Relaxed structures: P4/mmm Ba2Nb5O9(001) on R-3m Sb2Te2Se(0001)

5 cells of Ba2Nb5O9(001) on 6 of Sb2Te2Se(0001), with [100] along [1-210]; the film is strained by +4.7% and +0.7% in the plane and −1.6% along its normal. The learned potential PET-MAD placed the film on the substrate, for up to three pairs of terminations. DFT then relaxed up to 6 Å on each side of the interface, with the rest of the substrate held and the rest of the film rigid, and the same atoms of each slab alone.

The interface (10 Ba, 25 Nb, 45 O, 36 Sb, 18 Se and 36 Te atoms), relaxed in r2SCAN+rVV10:
170
Lattice="4.1991 0 0 0 21.8191 0 0 0 53.76" pbc="T T F"
Te 0.005 -0.001 6.597
Te 2.104 3.635 6.597
Te 0.005 7.272 6.597
Te 2.104 10.908 6.597
Te 0.005 14.545 6.597
Te 2.104 18.181 6.597
Sb 2.103 1.214 8.32
Sb 0.004 4.85 8.32
Sb 2.103 8.486 8.32
Sb 0.004 12.123 8.32
Sb 2.103 15.759 8.32
Sb 0.004 19.396 8.32
Se 0.006 2.427 10.117
Se 2.105 6.063 10.117
Se 0.006 9.7 10.117
Se 2.105 13.336 10.117
Se 0.006 16.973 10.117
Se 2.105 20.609 10.117
Sb 0 0 11.911
Sb 2.1 3.636 11.911
Sb 0 7.273 11.911
Sb 2.1 10.91 11.911
Sb 0 14.546 11.911
Sb 2.1 18.183 11.911
Te 2.1 1.212 13.645
Te 0 4.849 13.645
Te 2.1 8.485 13.645
Te 0 12.122 13.645
Te 2.1 15.758 13.645
Te 0 19.395 13.645
Te 0 2.424 16.754
Te 2.1 6.061 16.754
Te 0 9.697 16.754
Te 2.1 13.334 16.754
Te 0 16.97 16.754
Te 2.1 20.607 16.754
Sb 0 0 18.488
Sb 2.1 3.636 18.488
Sb 0 7.273 18.488
Sb 2.1 10.91 18.488
Sb 0 14.546 18.488
Sb 2.1 18.183 18.488
Se 2.1 1.212 20.27
Se 0 4.849 20.27
Se 2.1 8.485 20.27
Se 0 12.122 20.27
Se 2.1 15.758 20.27
Se 0 19.395 20.27
Sb 0 2.424 22.051
Sb 2.1 6.061 22.051
Sb 0 9.697 22.051
Sb 2.1 13.334 22.051
Sb 0 16.97 22.051
Sb 2.1 20.607 22.051
Te 0 0 23.785
Te 2.1 3.636 23.785
Te 0 7.273 23.785
Te 2.1 10.91 23.785
Te 0 14.546 23.785
Te 2.1 18.183 23.785
Te 2.1 1.212 26.894
Te 0 4.849 26.894
Te 2.1 8.485 26.894
Te 0 12.122 26.894
Te 2.1 15.758 26.894
Te 0 19.395 26.894
Sb 0 2.424 28.629
Sb 2.1 6.061 28.629
Sb 0 9.697 28.629
Sb 2.1 13.334 28.629
Sb 0 16.97 28.629
Sb 2.1 20.607 28.629
Se 4.197 0.017 30.428
Se 2.112 3.665 30.44
Se 0 7.254 30.523
Se 2.097 10.887 30.524
Se 4.198 14.521 30.459
Se 2.098 18.197 30.469
Sb 2.1 15.763 32.111
Sb 4.193 19.433 32.102
Sb 2.102 1.196 32.159
Sb 4.196 4.841 32.178
Sb 2.107 8.462 32.225
Sb 4.192 12.134 32.174
Te 0.001 16.996 33.801
Te 0 2.313 33.92
Te 0.003 9.699 33.948
Te 2.095 20.637 33.91
Te 2.12 5.944 34
Te 2.092 13.344 33.967
Ba 4.146 12.461 37.017
Ba 4.139 3.884 37.113
Ba 4.142 21.351 37.05
O 2.042 2.094 37.182
O 2.022 6.444 37.23
Ba 4.125 8.185 37.154
O 2.049 10.729 37.178
O 2.044 15.239 37.24
O 2.043 19.541 37.196
Ba 4.135 16.99 37.257
Nb 2.04 1.759 39.041
O 4.139 1.813 39.046
O 4.143 10.494 39.047
O 2.039 12.808 39.019
O 2.039 21.601 39.043
O 2.036 4.12 39.07
Nb 2.038 6.09 39.083
O 4.13 6.139 39.085
O 2.038 8.472 39.093
Nb 2.039 10.448 39.051
Nb 2.037 14.763 39.051
O 4.143 14.834 39.073
O 2.038 17.305 39.114
Nb 2.04 19.271 39.065
O 4.141 19.325 39.072
O 2.04 1.956 41.009
O 2.033 6.313 41.029
O 2.043 10.684 41.008
O 2.043 15.027 41.002
O 2.04 19.466 41.029
Ba 4.139 4.01 41.144
Ba 4.139 8.388 41.146
Ba 4.139 12.739 41.138
Ba 4.138 17.122 41.139
Ba 4.139 21.495 41.134
O 4.138 1.903 42.975
O 2.039 4.085 42.984
O 4.138 6.267 42.975
O 2.039 8.449 42.984
O 4.138 10.63 42.975
O 2.039 12.813 42.984
O 4.138 14.994 42.975
O 2.039 17.177 42.984
O 4.138 19.358 42.975
O 2.039 21.541 42.984
Nb 2.041 1.906 43.125
Nb 2.041 6.27 43.125
Nb 2.041 10.634 43.125
Nb 2.041 14.997 43.125
Nb 2.041 19.361 43.125
O 4.14 4.086 45.032
O 4.14 8.45 45.032
O 4.14 12.813 45.032
O 4.14 17.177 45.032
O 4.14 21.541 45.032
Nb 4.141 1.904 45.116
Nb 2.042 4.077 45.126
Nb 4.141 6.268 45.116
Nb 2.042 8.441 45.126
Nb 4.141 10.632 45.116
Nb 2.042 12.805 45.126
Nb 4.141 14.996 45.116
Nb 2.042 17.169 45.126
Nb 4.141 19.359 45.116
Nb 2.042 21.533 45.126
Nb 2.045 1.915 47.025
Nb 2.045 6.279 47.025
Nb 2.045 10.643 47.025
Nb 2.045 15.007 47.025
Nb 2.045 19.371 47.025
O 2.04 4.081 47.145
O 2.04 8.445 47.145
O 2.04 12.809 47.145
O 2.04 17.172 47.145
O 2.04 21.536 47.145
O 4.138 1.901 47.162
O 4.138 6.265 47.162
O 4.138 10.629 47.162
O 4.138 14.993 47.162
O 4.138 19.357 47.162

The strained slab of P4/mmm Ba2Nb5O9(001) alone (10 Ba, 25 Nb and 45 O atoms), relaxed in r2SCAN+rVV10:
80
Lattice="4.1991 0 0 0 21.8191 0 0 0 24" pbc="T T F"
O 2.032 1.99 6.998
O 2.031 6.354 6.998
O 2.033 10.715 6.998
O 2.032 15.078 6.998
O 2.035 19.444 6.998
Ba 4.135 3.975 7.176
Ba 4.135 8.341 7.176
Ba 4.134 12.705 7.175
Ba 4.134 17.067 7.174
Ba 4.134 21.43 7.175
Nb 2.034 1.82 8.916
O 4.133 1.834 8.909
O 2.035 4.1 8.907
Nb 2.035 6.185 8.917
O 4.132 6.199 8.909
O 2.035 8.464 8.907
Nb 2.034 10.55 8.917
O 4.133 10.564 8.91
O 2.034 12.827 8.907
Nb 2.034 14.913 8.917
O 4.133 14.927 8.909
O 2.034 17.19 8.906
Nb 2.034 19.276 8.917
O 4.134 19.29 8.909
O 2.034 21.554 8.906
O 2.033 1.923 10.872
O 2.033 6.287 10.872
O 2.033 10.651 10.872
O 2.033 15.014 10.872
O 2.034 19.378 10.872
Ba 4.134 4.059 11.046
Ba 4.134 8.422 11.046
Ba 4.134 12.786 11.047
Ba 4.133 17.15 11.047
Ba 4.134 21.515 11.046
O 4.132 1.898 12.84
O 4.132 6.262 12.84
O 4.132 10.626 12.84
O 4.132 14.989 12.84
O 4.132 19.353 12.84
O 2.034 4.081 12.85
O 2.034 8.444 12.85
O 2.034 12.808 12.85
O 2.034 17.172 12.85
O 2.034 21.536 12.85
Nb 2.035 1.901 12.99
Nb 2.035 6.265 12.99
Nb 2.035 10.629 12.99
Nb 2.035 14.993 12.99
Nb 2.035 19.356 12.99
O 4.134 4.081 14.898
O 4.134 8.445 14.898
O 4.134 12.809 14.898
O 4.134 17.172 14.898
O 4.134 21.536 14.898
Nb 4.135 1.899 14.982
Nb 2.037 4.073 14.991
Nb 4.135 6.263 14.982
Nb 2.037 8.437 14.991
Nb 4.135 10.627 14.982
Nb 2.037 12.8 14.991
Nb 4.135 14.991 14.982
Nb 2.037 17.164 14.991
Nb 4.135 19.355 14.982
Nb 2.037 21.528 14.991
Nb 2.039 1.911 16.891
Nb 2.039 6.275 16.891
Nb 2.039 10.638 16.891
Nb 2.039 15.002 16.891
Nb 2.039 19.366 16.891
O 4.132 1.897 17.028
O 2.034 4.076 17.011
O 4.132 6.26 17.028
O 2.034 8.44 17.011
O 4.132 10.624 17.028
O 2.034 12.804 17.011
O 4.132 14.988 17.028
O 2.034 17.168 17.011
O 4.132 19.352 17.028
O 2.034 21.531 17.011

The interface (10 Ba, 25 Nb, 45 O, 36 Sb, 18 Se and 36 Te atoms), relaxed in r2SCAN+rVV10:
170
Lattice="4.1991 0 0 0 21.8191 0 0 0 53.76" pbc="T T F"
Te 0.005 -0.001 6.729
Te 2.104 3.635 6.729
Te 0.005 7.272 6.729
Te 2.104 10.908 6.729
Te 0.005 14.545 6.729
Te 2.104 18.181 6.729
Sb 2.103 1.214 8.453
Sb 0.004 4.85 8.453
Sb 2.103 8.486 8.453
Sb 0.004 12.123 8.453
Sb 2.103 15.759 8.453
Sb 0.004 19.396 8.453
Se 0.006 2.427 10.249
Se 2.105 6.063 10.249
Se 0.006 9.7 10.249
Se 2.105 13.336 10.249
Se 0.006 16.973 10.249
Se 2.105 20.609 10.249
Sb 0 0 12.043
Sb 2.1 3.636 12.043
Sb 0 7.273 12.043
Sb 2.1 10.91 12.043
Sb 0 14.546 12.043
Sb 2.1 18.183 12.043
Te 2.1 1.212 13.777
Te 0 4.849 13.777
Te 2.1 8.485 13.777
Te 0 12.122 13.777
Te 2.1 15.758 13.777
Te 0 19.395 13.777
Te 0 2.424 16.886
Te 2.1 6.061 16.886
Te 0 9.697 16.886
Te 2.1 13.334 16.886
Te 0 16.97 16.886
Te 2.1 20.607 16.886
Sb 0 0 18.621
Sb 2.1 3.636 18.621
Sb 0 7.273 18.621
Sb 2.1 10.91 18.621
Sb 0 14.546 18.621
Sb 2.1 18.183 18.621
Se 2.1 1.212 20.402
Se 0 4.849 20.402
Se 2.1 8.485 20.402
Se 0 12.122 20.402
Se 2.1 15.758 20.402
Se 0 19.395 20.402
Sb 0 2.424 22.183
Sb 2.1 6.061 22.183
Sb 0 9.697 22.183
Sb 2.1 13.334 22.183
Sb 0 16.97 22.183
Sb 2.1 20.607 22.183
Te 0 0 23.918
Te 2.1 3.636 23.918
Te 0 7.273 23.918
Te 2.1 10.91 23.918
Te 0 14.546 23.918
Te 2.1 18.183 23.918
Te 2.1 1.212 27.027
Te 0 4.849 27.027
Te 2.1 8.485 27.027
Te 0 12.122 27.027
Te 2.1 15.758 27.027
Te 0 19.395 27.027
Sb 0 2.424 28.761
Sb 2.1 6.061 28.761
Sb 0 9.697 28.761
Sb 2.1 13.334 28.761
Sb 0 16.97 28.761
Sb 2.1 20.607 28.761
Se 2.119 3.638 30.519
Se 0.026 7.293 30.495
Se 0.039 0.013 30.601
Se 2.03 10.93 30.551
Se 0.061 14.518 30.634
Se 1.993 18.182 30.648
Sb 0.019 4.865 32.294
Sb 2.132 8.41 32.322
Sb 0.056 12.039 32.323
Sb 2.011 1.265 32.356
Sb 1.994 15.702 32.391
Sb 0.07 19.424 32.358
Te 2.138 6.045 34.043
Te 0.035 2.562 34.097
Te 0.051 9.542 34.09
Te 1.987 13.231 34.109
Te 0.079 16.989 34.115
Te 1.946 20.723 34.131
O 2.962 3.856 36.93
O 0.85 6.06 36.949
O 2.959 8.267 36.93
O 0.91 1.661 36.978
Nb 0.858 3.828 36.978
Nb 0.86 8.293 36.975
O 0.91 10.465 36.977
O 3.042 12.624 36.975
Nb 0.945 12.661 37.005
O 0.891 14.804 36.977
Nb 0.848 16.978 37.011
O 2.949 16.974 36.979
O 0.89 19.141 36.977
Nb 0.945 21.294 37.008
O 3.041 21.325 36.976
Nb 0.877 6.066 38.936
Nb 0.893 1.711 38.982
O 2.993 1.697 39.047
Nb 2.985 3.88 38.96
O 2.976 6.063 39.015
Nb 2.984 8.246 38.96
Nb 0.892 10.415 38.977
O 2.992 10.428 39.044
Nb 2.992 12.614 38.992
Nb 0.894 14.786 38.992
Nb 2.993 16.973 38.996
Nb 0.892 19.156 38.993
Nb 2.992 21.331 38.993
O 2.993 14.793 39.059
O 2.992 19.151 39.06
Nb 0.884 3.889 40.958
Nb 0.885 8.236 40.958
Nb 0.892 12.605 40.971
Nb 0.889 16.971 40.974
Nb 0.892 21.337 40.972
O 0.89 1.704 41.117
O 2.984 3.891 41.093
O 0.883 6.062 41.097
O 2.985 8.236 41.093
O 0.891 10.422 41.115
O 2.99 12.604 41.118
O 0.891 14.79 41.124
O 2.989 16.972 41.121
O 0.891 19.154 41.124
O 2.991 21.341 41.119
Ba 2.99 1.702 42.928
Ba 2.99 6.066 42.928
Ba 2.99 10.429 42.928
Ba 2.99 14.793 42.928
Ba 2.99 19.157 42.928
O 0.885 3.877 43.086
O 0.885 8.241 43.086
O 0.885 12.605 43.086
O 0.885 16.969 43.086
O 0.885 21.332 43.086
Nb 0.89 3.884 45.047
O 2.987 3.884 45.049
Nb 0.89 8.247 45.047
O 2.987 8.248 45.049
Nb 0.89 12.611 45.047
O 2.987 12.612 45.049
Nb 0.89 16.975 45.047
O 2.987 16.975 45.049
Nb 0.89 21.339 45.047
O 2.987 21.339 45.049
O 0.893 1.695 45.06
O 0.893 6.059 45.06
O 0.893 10.423 45.06
O 0.893 14.787 45.06
O 0.893 19.151 45.06
Ba 2.999 1.702 46.789
Ba 2.999 6.066 46.789
Ba 2.999 10.429 46.789
Ba 2.999 14.793 46.789
Ba 2.999 19.157 46.789
O 0.879 3.871 46.986
O 0.879 8.234 46.986
O 0.879 12.598 46.986
O 0.879 16.962 46.986
O 0.879 21.326 46.986

The strained slab of P4/mmm Ba2Nb5O9(001) alone (10 Ba, 25 Nb and 45 O atoms), relaxed in r2SCAN+rVV10:
80
Lattice="4.1991 0 0 0 21.8191 0 0 0 24" pbc="T T F"
O 0.885 1.701 7.005
O 2.985 3.886 6.987
O 0.886 6.065 7.005
O 2.985 8.251 6.988
O 0.885 10.429 7.005
O 2.985 12.614 6.987
O 0.885 14.793 7.005
O 2.985 16.978 6.988
O 0.885 19.156 7.005
O 2.985 21.342 6.987
Nb 0.885 3.89 7.1
Nb 0.885 8.254 7.101
Nb 0.885 12.618 7.1
Nb 0.885 16.982 7.101
Nb 0.885 21.345 7.101
Nb 0.885 1.706 9.021
Nb 2.985 3.886 9.022
Nb 0.885 6.068 9.02
Nb 2.985 8.25 9.023
Nb 0.885 10.434 9.021
Nb 2.985 12.614 9.022
Nb 0.885 14.795 9.021
Nb 2.985 16.977 9.023
Nb 0.885 19.161 9.021
Nb 2.985 21.341 9.023
O 2.985 1.704 9.091
O 2.985 6.068 9.091
O 2.985 10.432 9.091
O 2.985 14.796 9.091
O 2.985 19.16 9.091
Nb 0.885 3.886 11.013
Nb 0.885 8.25 11.013
Nb 0.885 12.614 11.013
Nb 0.885 16.977 11.013
Nb 0.885 21.341 11.013
O 2.984 3.887 11.149
O 2.984 8.251 11.149
O 2.984 12.615 11.149
O 2.984 16.978 11.149
O 2.984 21.343 11.149
O 0.886 1.705 11.158
O 0.886 6.069 11.158
O 0.886 10.432 11.158
O 0.886 14.796 11.158
O 0.886 19.16 11.158
Ba 2.987 1.709 12.966
Ba 2.987 6.073 12.966
Ba 2.987 10.437 12.966
Ba 2.987 14.8 12.966
Ba 2.987 19.164 12.966
O 0.882 3.884 13.124
O 0.882 8.248 13.124
O 0.882 12.612 13.124
O 0.882 16.976 13.124
O 0.882 21.34 13.124
O 0.89 1.703 15.098
Nb 0.887 3.891 15.085
O 2.984 3.891 15.088
O 0.89 6.066 15.098
Nb 0.887 8.255 15.085
O 2.984 8.255 15.088
O 0.89 10.43 15.098
Nb 0.887 12.618 15.085
O 2.984 12.619 15.088
O 0.89 14.794 15.098
Nb 0.887 16.982 15.085
O 2.984 16.983 15.088
O 0.89 19.158 15.098
Nb 0.887 21.346 15.085
O 2.984 21.346 15.088
Ba 2.995 1.709 16.828
Ba 2.995 6.073 16.828
Ba 2.995 10.437 16.828
Ba 2.995 14.8 16.828
Ba 2.995 19.164 16.828
O 0.875 3.878 17.024
O 0.875 8.242 17.024
O 0.875 12.605 17.024
O 0.875 16.969 17.024
O 0.875 21.333 17.024
